Relaxed point defects in CaTi2O5 (P21)

Each is one defect in a periodic cell, named by the atoms that it adds and removes. Nearby atoms may have rearranged, and its site needn't be the most stable one. Unless it was free, the lattice is the bulk crystal's, which may come from another functional.

Ti in place of one O atom (Ca32O159Ti65, charge +6), loosely relaxed in r2SCAN:
256
Lattice="-10.8544 0 -0.0244 -5.4272 10.7613 -0.0122 -0.0335 0 -24.6205" pbc="T T T"
O -7.968 4.315 -24.353
O -10.685 9.309 -24.351
O -13.405 9.698 -24.351
O -7.973 9.696 -24.356
O -10.689 3.916 -24.349
O -5.257 3.926 -24.332
O -2.548 4.31 -24.315
O -5.254 9.306 -24.336
Ca -6.609 0.044 -22.815
Ca -1.201 0.007 -22.784
Ca -9.315 2.809 -22.811
Ca -3.911 2.842 -22.761
Ca -12.046 5.414 -22.802
Ca -6.627 5.445 -22.808
O -9.619 5.837 -22.755
O -12.32 7.751 -22.764
Ca -14.761 8.204 -22.798
Ca -9.326 8.172 -22.82
O -9.657 0.483 -22.71
O -4.178 0.505 -22.737
O -1.472 2.343 -22.704
O -6.856 2.388 -22.734
O -4.207 5.859 -22.714
O -6.867 7.793 -22.729
O -10.644 9.288 -21.152
O -10.652 3.873 -21.093
O -7.914 4.34 -21.102
O -2.52 4.328 -21.065
O -13.352 9.747 -21.101
O -7.953 9.723 -21.061
O -5.23 3.927 -20.961
O -5.213 9.304 -21.018
Ti -9.499 0.133 -20.905
Ti -4.109 0.112 -20.926
Ti -12.225 2.73 -20.915
Ti -6.8 2.752 -20.92
Ti -9.513 5.465 -20.93
Ti -4.073 5.532 -20.888
Ti -6.807 8.146 -20.888
Ti -12.221 8.159 -20.936
O -8.388 1.669 -20.604
O -8.349 6.99 -20.607
O -13.785 7.055 -20.607
O -5.647 1.235 -20.544
O -2.939 1.613 -20.523
O -11.052 6.609 -20.545
O -5.635 6.635 -20.478
O -11.068 1.224 -20.389
Ca -9.632 8.102 -19.07
Ca -6.902 0.116 -18.984
Ca -1.72 0.091 -18.984
Ca -9.697 2.765 -19.009
Ca -4.164 2.878 -19.019
O -9.402 5.067 -18.951
Ca -12.375 5.493 -19.045
Ca -7.016 5.452 -19.043
Ca -4.294 8.215 -19.035
O -12.14 8.497 -18.961
O -12.273 3.146 -18.91
O -3.887 5.278 -18.858
O -6.845 8.492 -18.903
O -9.56 10.486 -18.873
O -6.875 2.963 -18.84
O -14.659 10.559 -18.793
O -2.869 1.544 -17.369
O -8.257 6.844 -17.432
O -13.811 7.24 -17.301
Ti -1.567 2.826 -17.075
O -5.341 4.203 -17.112
Ti -9.625 5.325 -17.11
O -10.948 6.777 -17.144
Ti -12.158 8.109 -17.147
Ti -7.007 8.09 -17.071
O -5.384 9.34 -17.061
Ti -9.827 0.004 -17.046
Ti -4.261 0.04 -17.03
Ti -6.647 3.013 -17.032
O -10.772 3.962 -17.034
Ti -4.057 5.635 -17.036
O -11.269 9.785 -16.961
O -8.163 1.421 -16.904
O -11.059 1.344 -16.749
O -5.581 6.775 -16.706
O -8.251 9.541 -16.658
O -5.411 1.568 -16.649
O -8.068 4.25 -16.597
O -2.613 4.376 -16.617
Ti -8.134 1.424 -15.095
O -12.268 8.144 -15.102
O -14.739 10.649 -15.14
O -4.051 0.174 -14.968
O -1.505 2.815 -14.972
O -9.576 5.605 -15.044
O -4.083 5.619 -14.992
O -6.892 8.157 -15.02
O -6.845 2.797 -14.919
Ti -11.178 1.552 -14.671
Ti -8.192 4.408 -14.654
Ti -5.515 6.906 -14.692
Ti -8.172 9.52 -14.663
Ti -5.217 1.54 -14.647
Ti -2.784 4.346 -14.628
O -9.439 2.63 -14.454
Ti -10.886 6.886 -14.506
Ti -13.522 9.305 -14.36
O -1.348 0.065 -14.293
O -6.884 0.205 -14.315
O -4.101 2.934 -14.287
O -12.217 5.525 -14.252
O -6.796 5.511 -14.275
O -9.576 8.263 -14.28
O -14.99 8.183 -14.242
O -10.932 1.537 -12.765
O -5.409 1.484 -12.709
O -8.266 4.193 -12.738
O -10.906 6.907 -12.672
O -5.532 6.859 -12.682
O -8.143 9.56 -12.681
O -2.765 4.214 -12.647
O -13.508 9.474 -12.58
Ti -9.483 8.256 -12.268
Ti -1.388 0.139 -12.235
Ti -6.721 0.198 -12.184
Ti -9.569 2.825 -12.249
Ti -4.087 2.863 -12.243
Ti -12.279 5.507 -12.236
Ti -6.845 5.493 -12.227
Ti -4.227 8.115 -12.194
O -8.173 1.483 -12.007
O -2.731 1.507 -11.948
O -10.895 4.189 -11.932
O -5.491 4.171 -11.907
O -13.628 6.855 -11.936
O -8.191 6.866 -11.946
O -10.844 9.596 -11.921
O -5.42 9.596 -11.906
O -9.571 2.785 -10.386
O -6.74 0.227 -10.318
O -1.339 0.198 -10.322
O -4.137 2.805 -10.344
O -12.194 5.577 -10.314
O -6.779 5.571 -10.318
O -4.184 8.147 -10.303
O -9.566 8.184 -10.347
Ti -8.165 1.543 -9.954
Ti -13.589 6.932 -9.955
Ti -8.166 6.925 -9.951
Ti -2.736 1.546 -9.948
Ti -10.875 4.233 -9.929
Ti -5.439 4.22 -9.915
Ti -10.836 9.577 -9.912
Ti -5.44 9.612 -9.908
O -9.434 0.069 -9.657
O -12.253 2.887 -9.663
O -9.447 5.448 -9.655
O -12.269 8.285 -9.662
O -4.014 0.077 -9.638
O -6.841 2.891 -9.649
O -4.025 5.448 -9.634
O -6.84 8.278 -9.649
O -8.268 1.6 -8.03
O -2.832 1.599 -8.004
O -13.685 6.974 -8.017
O -8.26 6.974 -8.012
O -10.729 4.046 -7.901
O -5.306 4.045 -7.874
O -10.723 9.424 -7.897
O -5.304 9.434 -7.879
Ti -12.086 2.673 -7.673
Ti -6.66 2.672 -7.659
Ti -9.349 5.42 -7.653
Ti -12.088 8.055 -7.663
Ti -6.661 8.056 -7.66
Ti -9.347 0.041 -7.65
Ti -3.916 0.049 -7.637
O -10.944 1.32 -7.629
O -5.525 1.315 -7.616
Ti -3.922 5.418 -7.64
O -10.946 6.703 -7.63
O -5.516 6.706 -7.614
O -8.011 4.248 -7.283
O -2.58 4.25 -7.271
O -13.434 9.635 -7.29
O -8.008 9.632 -7.282
O -9.508 0.408 -5.763
O -4.082 0.406 -5.752
O -6.898 2.441 -5.752
Ca -9.304 2.766 -5.809
Ca -3.864 2.764 -5.794
Ca -12.021 5.46 -5.753
O -9.517 5.78 -5.765
O -12.312 7.831 -5.761
Ca -14.727 8.136 -5.823
Ca -9.298 8.14 -5.811
Ca -6.586 0.076 -5.737
Ca -1.162 0.079 -5.729
O -1.453 2.45 -5.738
Ca -6.589 5.459 -5.747
O -4.086 5.778 -5.75
O -6.886 7.828 -5.75
O -10.595 3.887 -4.175
O -5.169 3.885 -4.167
O -10.594 9.268 -4.182
O -5.164 9.268 -4.168
O -7.868 4.368 -4.079
O -2.442 4.366 -4.06
O -13.296 9.75 -4.082
O -7.867 9.748 -4.075
Ti -9.499 0.046 -3.869
Ti -4.072 0.044 -3.854
Ti -12.23 2.775 -3.864
Ti -6.806 2.774 -3.859
Ti -9.501 5.425 -3.867
Ti -4.075 5.425 -3.854
Ti -12.23 8.157 -3.859
Ti -6.804 8.156 -3.854
O -11.043 1.211 -3.581
O -5.617 1.211 -3.575
O -8.336 1.655 -3.576
O -2.907 1.653 -3.573
O -11.042 6.593 -3.582
O -5.614 6.591 -3.569
O -13.761 7.032 -3.596
O -8.334 7.034 -3.58
Ca -6.984 0.124 -1.973
Ca -1.558 0.123 -1.959
Ca -9.709 2.699 -1.975
Ca -4.279 2.703 -1.976
Ca -12.411 5.503 -1.985
Ca -6.986 5.504 -1.972
Ca -9.706 8.085 -1.977
Ca -4.274 8.088 -1.971
O -12.089 3.172 -1.941
O -6.659 3.174 -1.936
O -9.403 5.05 -1.945
O -3.976 5.051 -1.925
O -12.088 8.557 -1.947
O -6.651 8.556 -1.936
O -14.831 10.443 -1.948
O -9.404 10.436 -1.946
O -11.058 1.217 -0.323
O -5.629 1.218 -0.327
O -8.341 1.639 -0.302
O -2.914 1.639 -0.329
O -11.053 6.601 -0.337
O -5.629 6.598 -0.314
O -13.769 7.014 -0.344
O -8.336 7.016 -0.319
Ti -9.515 0.052 -0.088
Ti -4.084 0.058 -0.08
Ti -12.234 2.765 -0.094
Ti -6.791 2.78 -0.093
Ti -9.519 5.425 -0.091
Ti -4.082 5.437 -0.075
Ti -12.227 8.151 -0.09
Ti -6.796 8.153 -0.088

Ti in place of one O atom (Ca32O159Ti65, charge +3, atomic moments summing to 0.9 μB), loosely relaxed in r2SCAN:
256
Lattice="-10.8544 0 -0.0244 -5.4272 10.7613 -0.0122 -0.0335 0 -24.6205" pbc="T T T"
O -13.397 9.712 -24.353
O -10.687 3.907 -24.349
O -5.258 3.913 -24.328
O -7.974 4.318 -24.342
O -2.55 4.321 -24.322
O -10.677 9.296 -24.343
O -5.248 9.281 -24.341
O -7.971 9.7 -24.338
Ca -6.593 0.029 -22.775
Ca -1.195 0.043 -22.771
Ca -9.32 2.796 -22.784
Ca -12.046 5.442 -22.805
Ca -6.612 5.433 -22.802
O -9.661 5.858 -22.763
O -12.314 7.779 -22.755
Ca -14.751 8.214 -22.763
Ca -9.307 8.192 -22.784
O -9.675 0.442 -22.728
O -4.194 0.499 -22.718
O -6.87 2.369 -22.738
O -1.468 2.37 -22.707
Ca -3.893 2.837 -22.748
O -4.221 5.863 -22.719
O -6.852 7.787 -22.715
O -10.652 3.895 -21.08
O -7.947 4.353 -21.124
O -2.501 4.363 -21.108
O -10.627 9.282 -21.086
O -13.362 9.736 -21.09
O -7.922 9.758 -21.073
O -5.247 3.925 -20.999
Ti -9.516 0.143 -20.86
Ti -4.056 0.135 -20.866
Ti -6.794 2.727 -20.894
Ti -12.237 2.759 -20.878
Ti -9.521 5.49 -20.929
Ti -4.049 5.506 -20.869
Ti -6.791 8.135 -20.871
Ti -12.205 8.165 -20.898
O -5.241 9.281 -20.944
O -8.43 1.681 -20.663
O -8.395 7.025 -20.68
O -2.992 1.707 -20.553
O -13.792 7.046 -20.634
O -11.117 1.216 -20.48
O -5.686 1.208 -20.492
O -11.078 6.608 -20.55
O -5.625 6.649 -20.468
Ca -6.997 5.407 -19.169
Ca -9.694 2.813 -19.027
Ca -12.349 5.505 -19.004
Ca -14.95 8.233 -19.016
Ca -9.645 8.188 -19.046
Ca -1.554 0.037 -18.913
Ca -6.966 0.052 -18.931
Ca -4.245 2.829 -18.911
O -6.936 3.035 -18.935
O -12.197 3.146 -18.9
O -9.398 5.218 -18.886
O -3.863 5.167 -18.903
O -12.207 8.453 -18.933
O -9.392 10.534 -18.915
O -14.77 10.582 -18.915
O -7.109 8.343 -18.842
O -2.832 1.536 -17.375
O -13.61 6.939 -17.376
O -8.408 1.594 -17.281
O -5.53 4.239 -17.249
O -5.392 9.367 -17.213
Ti -6.975 2.674 -17.089
Ti -3.934 5.573 -17.055
O -7.835 6.379 -17.059
O -10.835 9.516 -17.094
Ti -9.614 0.058 -17.004
Ti -4.096 0.077 -17.02
Ti -1.427 2.763 -17.012
O -10.621 3.865 -17.017
Ti -9.569 5.332 -16.991
Ti -6.791 8.196 -17.013
Ti -12.19 8.258 -16.995
O -11.08 1.26 -16.785
O -5.526 1.451 -16.785
O -10.846 6.801 -16.775
O -5.425 6.803 -16.688
O -13.506 9.643 -16.671
O -2.629 4.256 -16.625
O -8.14 9.526 -16.617
Ti -6.64 5.18 -16.094
O -6.832 3.135 -15.182
O -9.566 0.123 -15.036
O -4.093 0.211 -15.003
O -1.426 2.766 -14.997
O -9.578 5.464 -14.957
O -4.187 5.484 -15.02
O -12.252 8.196 -15.026
O -6.795 8.188 -14.965
Ti -5.392 1.496 -14.714
Ti -10.859 6.847 -14.697
Ti -13.529 9.624 -14.686
Ti -10.958 1.424 -14.64
Ti -2.734 4.179 -14.629
Ti -8.136 9.495 -14.624
Ti -5.336 6.986 -14.487
Ti -8.36 4.109 -14.413
O -6.843 0.252 -14.324
O -4.133 2.877 -14.309
O -12.267 5.532 -14.293
O -9.542 8.211 -14.314
O -14.899 8.27 -14.271
O -1.4 0.09 -14.229
O -9.573 2.734 -14.233
O -6.856 5.592 -14.201
O -10.967 1.479 -12.683
O -5.491 1.548 -12.75
O -2.774 4.202 -12.673
O -10.898 6.873 -12.729
O -8.206 9.548 -12.666
O -13.565 9.618 -12.703
O -5.419 6.925 -12.609
O -8.236 4.182 -12.528
Ti -6.825 0.22 -12.295
Ti -4.137 2.861 -12.303
Ti -12.271 5.554 -12.32
Ti -9.58 8.206 -12.308
Ti -14.903 8.297 -12.252
Ti -1.471 0.141 -12.235
Ti -9.636 2.774 -12.21
Ti -6.854 5.56 -12.246
O -13.585 6.918 -11.95
O -8.209 1.502 -11.927
O -2.796 1.501 -11.937
O -10.934 4.19 -11.906
O -5.481 4.22 -11.907
O -8.182 6.904 -11.942
O -10.894 9.605 -11.931
O -5.461 9.602 -11.88
O -4.169 2.822 -10.357
O -9.591 8.195 -10.366
O -6.777 0.233 -10.341
O -1.384 0.214 -10.294
O -9.618 2.786 -10.312
O -12.209 5.608 -10.334
O -6.785 5.609 -10.299
O -14.97 8.229 -10.339
Ti -5.472 4.241 -9.955
Ti -10.919 4.255 -9.957
Ti -13.606 6.927 -9.965
Ti -8.2 6.944 -9.958
Ti -10.894 9.618 -9.997
Ti -5.475 9.627 -9.956
Ti -8.182 1.548 -9.947
Ti -2.786 1.572 -9.948
O -9.474 0.089 -9.622
O -4.056 0.09 -9.62
O -12.291 2.918 -9.646
O -6.852 2.917 -9.634
O -9.47 5.47 -9.643
O -4.04 5.48 -9.634
O -12.257 8.303 -9.636
O -6.835 8.294 -9.625
O -8.249 1.591 -8.001
O -2.837 1.6 -7.998
O -13.681 6.976 -8.02
O -8.266 6.983 -8.011
O -10.769 4.088 -7.856
O -5.333 4.085 -7.854
O -10.754 9.462 -7.815
O -5.33 9.46 -7.8
Ti -12.111 2.7 -7.673
Ti -6.678 2.706 -7.659
Ti -9.377 5.436 -7.661
Ti -12.1 8.092 -7.669
Ti -6.678 8.087 -7.656
Ti -9.375 0.05 -7.647
Ti -3.95 0.05 -7.643
O -10.933 1.372 -7.597
O -5.503 1.374 -7.58
Ti -3.948 5.438 -7.647
O -10.932 6.748 -7.59
O -5.508 6.747 -7.576
O -8.035 4.257 -7.278
O -2.61 4.257 -7.267
O -13.456 9.637 -7.284
O -8.027 9.64 -7.278
Ca -14.761 8.141 -5.859
Ca -9.345 8.144 -5.859
Ca -6.605 0.09 -5.756
Ca -9.334 2.765 -5.84
Ca -3.904 2.763 -5.824
Ca -12.04 5.469 -5.769
Ca -6.614 5.468 -5.752
O -9.502 5.793 -5.75
Ca -1.181 0.089 -5.742
O -9.504 0.422 -5.746
O -4.073 0.417 -5.736
O -6.92 2.46 -5.738
O -1.497 2.456 -5.727
O -4.08 5.791 -5.738
O -12.353 7.83 -5.748
O -6.938 7.826 -5.735
O -10.598 3.889 -4.183
O -5.169 3.888 -4.164
O -10.595 9.268 -4.186
O -5.17 9.269 -4.175
O -7.863 4.387 -4.057
O -13.292 9.769 -4.073
O -7.861 9.769 -4.057
O -2.437 4.388 -4.045
Ti -9.518 0.048 -3.862
Ti -4.09 0.049 -3.851
Ti -12.255 2.784 -3.859
Ti -9.519 5.432 -3.864
Ti -12.255 8.165 -3.861
Ti -6.833 8.163 -3.854
Ti -6.829 2.783 -3.848
Ti -4.091 5.432 -3.849
O -11.054 1.216 -3.581
O -5.626 1.213 -3.57
O -8.344 1.664 -3.553
O -11.052 6.596 -3.58
O -5.625 6.597 -3.569
O -13.771 7.043 -3.564
O -2.918 1.665 -3.545
O -8.343 7.042 -3.544
Ca -7.002 0.132 -1.967
Ca -1.572 0.134 -1.956
Ca -9.724 2.708 -1.968
Ca -4.291 2.714 -1.96
Ca -12.427 5.509 -1.982
Ca -6.999 5.509 -1.97
Ca -9.72 8.096 -1.966
Ca -4.29 8.097 -1.959
O -12.093 3.177 -1.935
O -6.662 3.176 -1.924
O -9.413 5.051 -1.937
O -3.988 5.057 -1.918
O -12.089 8.567 -1.94
O -6.66 8.563 -1.924
O -14.843 10.441 -1.946
O -9.41 10.439 -1.933
O -11.078 1.207 -0.324
O -5.647 1.206 -0.32
O -8.364 1.644 -0.309
O -2.929 1.644 -0.313
O -11.074 6.594 -0.342
O -5.651 6.585 -0.315
O -13.784 7.024 -0.333
O -8.351 7.02 -0.31
Ti -9.508 0.069 -0.066
Ti -4.081 0.077 -0.058
Ti -12.218 2.779 -0.07
Ti -6.785 2.782 -0.067
Ti -9.512 5.446 -0.079
Ti -4.08 5.457 -0.058
Ti -12.216 8.166 -0.075
Ti -6.783 8.168 -0.074

One interstitial F atom (Ca32FO160Ti64, charge -1), loosely relaxed in r2SCAN:
257
Lattice="-10.8544 0 -0.0244 -5.4272 10.7613 -0.0122 -0.0335 0 -24.6205" pbc="T T T"
Ti -9.519 5.457 -24.63
O -10.669 3.886 -24.377
O -5.244 3.888 -24.355
O -7.944 4.323 -24.391
O -10.661 9.264 -24.357
O -13.389 9.737 -24.395
O -2.539 4.333 -24.331
O -5.242 9.275 -24.345
O -7.952 9.717 -24.349
O -9.69 0.503 -22.761
O -4.232 0.469 -22.756
O -6.911 2.326 -22.773
Ca -12.002 5.436 -22.758
Ca -6.62 5.426 -22.763
O -9.597 5.802 -22.782
O -4.262 5.876 -22.751
O -12.371 7.802 -22.787
Ca -6.588 0.005 -22.738
Ca -1.182 0.009 -22.691
O -1.456 2.362 -22.738
Ca -9.312 2.832 -22.727
Ca -3.872 2.815 -22.747
O -6.905 7.765 -22.739
Ca -14.735 8.203 -22.743
Ca -9.318 8.165 -22.7
O -7.96 4.305 -21.242
O -13.425 9.74 -21.198
O -5.261 3.875 -21.127
O -2.549 4.368 -21.133
O -5.267 9.261 -21.088
O -8.018 9.715 -21.089
O -10.683 3.859 -21.039
O -10.684 9.25 -21.042
Ti -4.063 0.154 -20.857
Ti -12.212 2.728 -20.852
Ti -6.79 2.755 -20.853
Ti -4.079 5.476 -20.856
Ti -9.465 0.104 -20.845
Ti -9.438 5.441 -20.773
O -11.226 6.5 -20.783
Ti -12.199 8.102 -20.834
Ti -6.756 8.117 -20.817
O -3.066 1.73 -20.69
O -8.47 7.043 -20.65
O -5.757 1.153 -20.572
O -8.464 1.695 -20.611
O -13.907 7.05 -20.649
O -11.188 1.166 -20.49
O -5.754 6.554 -20.481
O -9.108 4.927 -18.982
Ca -12.469 5.413 -19.018
Ca -9.385 8.379 -18.994
O -12.459 8.543 -18.97
O -14.796 10.528 -18.958
Ca -6.968 0.09 -18.868
Ca -9.722 2.721 -18.876
Ca -4.229 2.748 -18.892
O -6.738 3.039 -18.926
O -12.393 3.072 -18.949
O -4.009 5.131 -18.924
Ca -4.15 8.17 -18.868
O -6.903 8.508 -18.925
O -9.4 10.708 -18.912
Ca -1.488 0.096 -18.722
Ca -6.861 5.414 -18.721
F -10.677 6.687 -18.481
O -8.247 1.531 -17.376
O -13.631 6.873 -17.398
O -8.257 6.933 -17.355
O -2.859 1.56 -17.256
O -10.873 4.165 -17.225
O -10.781 9.38 -17.188
O -10.959 1.427 -17.053
O -5.404 4.081 -17.052
Ti -9.706 5.516 -17.112
Ti -12.289 8.097 -17.06
O -5.415 9.47 -17.119
Ti -9.622 0.034 -17.004
Ti -4.213 0.031 -16.965
Ti -6.942 2.762 -16.996
Ti -1.501 2.756 -16.999
Ti -4.175 5.396 -16.98
Ti -6.898 8.125 -16.976
O -5.513 6.796 -16.876
O -5.564 1.377 -16.762
O -8.128 4.256 -16.645
O -2.664 4.257 -16.585
O -13.508 9.587 -16.646
O -8.088 9.647 -16.637
O -11.1 6.721 -16.36
O -9.543 0.25 -15.072
O -12.216 2.792 -15.05
O -4.101 0.162 -14.988
O -6.839 2.793 -15.017
O -9.465 5.578 -15.004
O -4.055 5.606 -14.992
O -6.843 8.152 -15.019
O -12.282 8.228 -14.924
Ti -5.455 1.542 -14.656
Ti -8.163 4.259 -14.706
Ti -13.511 9.552 -14.695
Ti -8.15 9.605 -14.657
Ti -10.842 1.519 -14.575
Ti -2.682 4.22 -14.635
Ti -10.829 6.872 -14.568
Ti -5.419 6.897 -14.604
O -1.361 0.133 -14.256
O -6.798 0.167 -14.265
O -9.529 2.905 -14.283
O -4.088 2.882 -14.293
O -6.754 5.503 -14.267
O -14.991 8.305 -14.303
O -12.187 5.488 -14.188
O -9.528 8.259 -14.241
O -10.867 1.52 -12.708
O -5.458 1.534 -12.717
O -8.175 4.239 -12.665
O -5.448 6.908 -12.706
O -13.599 9.611 -12.673
O -8.162 9.601 -12.66
O -2.756 4.207 -12.635
O -10.889 6.91 -12.572
Ti -6.826 0.204 -12.309
Ti -1.418 0.162 -12.28
Ti -9.494 2.91 -12.315
Ti -4.085 2.871 -12.318
Ti -12.257 5.572 -12.256
Ti -6.83 5.565 -12.3
Ti -9.537 8.247 -12.284
Ti -14.929 8.287 -12.335
O -8.158 1.547 -11.949
O -2.739 1.526 -11.94
O -10.889 4.211 -11.892
O -5.458 4.217 -11.902
O -13.609 6.908 -11.947
O -8.154 6.921 -11.941
O -10.875 9.622 -11.903
O -5.457 9.601 -11.897
O -9.561 2.825 -10.356
O -4.143 2.817 -10.354
O -15 8.211 -10.37
O -6.78 0.233 -10.322
O -1.355 0.22 -10.313
O -12.222 5.59 -10.286
O -6.774 5.605 -10.327
O -9.557 8.217 -10.331
Ti -8.195 1.558 -9.961
Ti -2.767 1.56 -9.953
Ti -10.889 4.231 -9.963
Ti -5.464 4.233 -9.984
Ti -13.631 6.945 -9.966
Ti -8.192 6.937 -9.961
Ti -10.9 9.628 -9.981
Ti -5.465 9.616 -9.961
O -9.462 0.096 -9.634
O -4.036 0.093 -9.615
O -12.26 2.908 -9.638
O -6.828 2.925 -9.618
O -9.458 5.474 -9.633
O -4.044 5.469 -9.609
O -12.263 8.303 -9.637
O -6.829 8.299 -9.622
O -8.282 1.627 -8.007
O -2.859 1.628 -7.996
O -13.716 7.013 -8.015
O -8.277 7.002 -8.003
O -10.716 4.04 -7.831
O -5.286 4.039 -7.774
O -10.719 9.425 -7.81
O -5.288 9.425 -7.815
Ti -12.094 2.693 -7.662
Ti -12.09 8.075 -7.662
Ti -9.361 0.062 -7.642
Ti -3.935 0.053 -7.633
O -10.975 1.317 -7.621
O -5.541 1.315 -7.608
Ti -6.659 2.695 -7.648
Ti -9.36 5.438 -7.64
Ti -3.937 5.435 -7.628
O -10.972 6.698 -7.623
O -5.542 6.699 -7.607
Ti -6.662 8.075 -7.65
O -8.002 4.276 -7.267
O -2.57 4.283 -7.255
O -13.43 9.663 -7.282
O -8 9.658 -7.269
O -9.521 0.431 -5.755
Ca -9.293 2.777 -5.817
Ca -3.886 2.774 -5.832
Ca -12.007 5.472 -5.751
O -9.521 5.808 -5.757
O -12.34 7.826 -5.752
Ca -14.727 8.161 -5.843
Ca -9.3 8.153 -5.828
Ca -6.577 0.083 -5.743
Ca -1.154 0.089 -5.729
O -4.083 0.431 -5.74
O -6.91 2.435 -5.74
O -1.493 2.443 -5.729
Ca -6.577 5.465 -5.744
O -4.085 5.82 -5.736
O -6.907 7.823 -5.739
O -10.602 3.889 -4.196
O -5.17 3.891 -4.191
O -10.596 9.269 -4.2
O -5.172 9.27 -4.184
O -7.869 4.382 -4.086
O -2.442 4.391 -4.065
O -13.298 9.769 -4.092
O -7.866 9.766 -4.082
Ti -9.515 0.049 -3.835
Ti -4.085 0.047 -3.831
Ti -12.254 2.785 -3.841
Ti -6.817 2.783 -3.823
Ti -9.512 5.427 -3.83
Ti -4.084 5.431 -3.828
Ti -12.248 8.166 -3.835
Ti -6.821 8.164 -3.825
O -11.07 1.212 -3.584
O -5.638 1.199 -3.568
O -8.361 1.674 -3.565
O -11.068 6.589 -3.58
O -5.639 6.587 -3.56
O -13.784 7.056 -3.568
O -8.358 7.055 -3.568
O -2.932 1.671 -3.547
O -12.103 3.185 -1.951
O -9.412 5.056 -1.959
Ca -12.431 5.505 -1.952
O -12.084 8.568 -1.955
O -14.857 10.436 -1.964
Ca -7.022 0.123 -1.945
Ca -1.573 0.121 -1.936
Ca -9.73 2.722 -1.949
Ca -4.295 2.712 -1.932
O -6.653 3.172 -1.948
O -3.987 5.049 -1.932
Ca -7.006 5.492 -1.938
Ca -9.726 8.085 -1.942
Ca -4.301 8.098 -1.931
O -6.664 8.566 -1.936
O -9.398 10.42 -1.948
O -11.082 1.209 -0.37
O -5.642 1.193 -0.359
O -8.366 1.644 -0.361
O -13.786 7.019 -0.365
O -2.934 1.641 -0.326
O -11.076 6.586 -0.339
O -5.652 6.588 -0.341
O -8.352 7.022 -0.345
Ti -9.501 0.085 -0.023
Ti -4.071 0.065 -0.034
Ti -6.78 2.748 -0.021
Ti -12.199 2.759 -0.043
Ti -4.073 5.453 -0.022
Ti -12.21 8.144 -0.037
Ti -6.781 8.151 -0.023
